Relaxed structures from a DFT study of Li on Ru's site in Ru (P63/mmc)

They can include metastable forms and reference structures, such as a clean host or a free molecule. Learned potentials proposed many of the starting structures, and made any amorphous part.

A periodic cell (LiRu95), relaxed in PBEsol:
96
Lattice="10.764 0 0 -5.382 9.3219 0 0 0 12.7418" pbc="T T T"
Li 0.003 1.555 1.058
Ru 2.702 1.552 1.057
Ru 5.386 1.555 1.057
Ru 8.069 1.552 1.057
Ru -1.343 3.893 1.057
Ru 1.35 3.893 1.057
Ru 4.04 3.885 1.057
Ru 6.732 3.885 1.057
Ru -2.687 6.216 1.057
Ru 0.004 6.218 1.057
Ru 2.694 6.216 1.056
Ru 5.386 6.216 1.057
Ru -4.027 8.541 1.057
Ru -1.34 8.545 1.056
Ru 1.347 8.545 1.057
Ru 4.034 8.541 1.056
Ru 1.341 0.783 3.195
Ru 4.041 0.78 3.182
Ru 6.73 0.78 3.181
Ru 9.43 0.783 3.195
Ru 0.004 3.099 3.195
Ru 2.69 3.106 3.171
Ru 5.386 3.11 3.184
Ru 8.082 3.106 3.171
Ru -1.344 5.439 3.181
Ru 1.351 5.439 3.182
Ru 4.042 5.438 3.183
Ru 6.73 5.438 3.184
Ru -2.688 7.768 3.182
Ru 0.004 7.77 3.182
Ru 2.696 7.768 3.182
Ru 5.386 7.775 3.171
Ru 0.004 1.555 5.302
Ru 2.693 1.551 5.301
Ru 5.386 1.555 5.304
Ru 8.078 1.551 5.301
Ru -1.338 3.886 5.301
Ru 1.345 3.886 5.301
Ru 4.037 3.884 5.301
Ru 6.734 3.884 5.301
Ru -2.688 6.216 5.304
Ru 0.004 6.215 5.303
Ru 2.695 6.216 5.303
Ru 5.386 6.219 5.301
Ru -4.03 8.55 5.301
Ru -1.343 8.547 5.303
Ru 1.35 8.547 5.303
Ru 4.037 8.55 5.301
Ru 1.348 0.779 7.427
Ru 4.04 0.781 7.428
Ru 6.731 0.781 7.427
Ru 9.423 0.779 7.428
Ru 0.004 3.107 7.428
Ru 2.694 3.108 7.428
Ru 5.386 3.11 7.428
Ru 8.077 3.108 7.428
Ru -1.345 5.437 7.427
Ru 1.352 5.437 7.428
Ru 4.041 5.439 7.427
Ru 6.73 5.439 7.428
Ru -2.69 7.768 7.428
Ru 0.004 7.769 7.427
Ru 2.697 7.768 7.428
Ru 5.386 7.77 7.427
Ru 0.004 1.555 9.553
Ru 2.693 1.551 9.555
Ru 5.386 1.555 9.551
Ru 8.079 1.551 9.555
Ru -1.338 3.886 9.555
Ru 1.345 3.886 9.555
Ru 4.037 3.884 9.554
Ru 6.734 3.884 9.554
Ru -2.688 6.216 9.551
Ru 0.003 6.215 9.552
Ru 2.695 6.216 9.551
Ru 5.385 6.219 9.554
Ru -4.03 8.55 9.555
Ru -1.343 8.547 9.552
Ru 1.35 8.547 9.552
Ru 4.037 8.55 9.554
Ru 1.34 0.783 11.661
Ru 4.041 0.78 11.674
Ru 6.73 0.78 11.673
Ru 9.431 0.783 11.661
Ru 0.003 3.098 11.661
Ru 2.69 3.106 11.684
Ru 5.386 3.11 11.672
Ru 8.081 3.106 11.684
Ru -1.344 5.439 11.673
Ru 1.351 5.439 11.674
Ru 4.042 5.438 11.672
Ru 6.73 5.438 11.672
Ru -2.688 7.768 11.674
Ru 0.004 7.769 11.673
Ru 2.695 7.768 11.673
Ru 5.385 7.775 11.684
